Relaxed crystal structures

Ba3NbO6 (P1), relaxed in r2SCAN:
{"group": "P1", "cell": {"a": 6.105, "b": 6.125, "c": 6.422, "alpha": 61.35, "beta": 61.5, "gamma": 61.22}, "sites": [["Ba", "1a", 0, 0, 0], ["Ba", "1a", 0.2155, 0.2688, 0.2811], ["Ba", "1a", 0.4578, 0.5027, 0.5597], ["Nb", "1a", 0.7297, 0.7628, 0.754], ["O", "1a", 0.4335, 0.9141, 0.6162], ["O", "1a", 0.4518, 0.6162, 0.1041], ["O", "1a", 0.5121, 0.0171, 0.9593], ["O", "1a", 0.8624, 0.4571, 0.6536], ["O", "1a", 0.9048, -0.0029, 0.4729], ["O", "1a", 0.9976, 0.594, 0.9234]]}

Cu3NbO4 (I-42m), relaxed in r2SCAN:
{"group": "I-42m", "cell": {"a": 4.65, "c": 9.142}, "sites": [["Cu", "2a", 0, 0, 0], ["Cu", "4d", 0, 0.5, 0.25], ["Nb", "2b", 0, 0, 0.5], ["O", "8i", 0.2347, 0.2347, 0.3816]]}

Cu3NbO4 (Pnma), relaxed in r2SCAN:
{"group": "Pnma", "cell": {"a": 6.076, "b": 6.237, "c": 11.174}, "sites": [["Cu", "4a", 0, 0, 0], ["Cu", "4c", 0.1313, 0.25, 0.2335], ["Cu", "4c", 0.3473, 0.25, 0.7317], ["Nb", "4c", 0.0435, 0.25, 0.4929], ["O", "4c", 0.0768, 0.25, 0.6651], ["O", "4c", 0.3982, 0.25, 0.1625], ["O", "8d", 0.2071, 0.5109, 0.4661]]}

Y5Nb2O12 (C2/m), relaxed in r2SCAN:
{"group": "C2/m", "cell": {"a": 12.322, "b": 5.88, "c": 7.391, "beta": 107.58}, "sites": [["Y", "2a", 0, 0, 0], ["Y", "4i", 0.3021, 0, 0.1372], ["Y", "4i", 0.3095, 0, 0.6753], ["Nb", "4h", 0, 0.2369, 0.5], ["O", "4i", 0.0007, 0, 0.3043], ["O", "4i", 0.4993, 0, 0.6903], ["O", "8j", 0.1541, 0.2509, 0.074], ["O", "8j", 0.1652, 0.2652, 0.5846]]}

Y5Nb2O12 (P-1), relaxed in r2SCAN:
{"group": "P-1", "cell": {"a": 6.836, "b": 9.426, "c": 9.427, "alpha": 77.05, "beta": 86.83, "gamma": 118.67}, "sites": [["Y", "2i", 0.0001, 0.2541, 0.254], ["Y", "2i", 0.6035, 0.9681, 0.668], ["Y", "2i", 0.603, 0.4704, 0.1671], ["Y", "2i", 0.6164, 0.2401, 0.9343], ["Y", "2i", 0.6172, 0.7429, 0.4318], ["Nb", "2i", 0.0001, 0.1107, 0.8892], ["Nb", "2i", -0.0002, 0.6283, 0.3718], ["O", "2i", 0.0015, 0.8963, 0.8959], ["O", "2i", -0.0001, 0.4102, 0.4101], ["O", "2i", 0.9983, 0.3509, 0.8437], ["O", "2i", 0.9984, 0.843, 0.3519], ["O", "2i", 0.3084, 0.988, 0.584], ["O", "2i", 0.3092, 0.4914, 0.0854], ["O", "2i", 0.3092, 0.7377, 0.834], ["O", "2i", 0.3084, 0.2407, 0.3366], ["O", "2i", 0.3282, 0.2564, 0.8272], ["O", "2i", 0.3312, 0.759, 0.3256], ["O", "2i", 0.3287, 0.9913, 0.093], ["O", "2i", 0.3307, 0.4912, 0.5925]]}
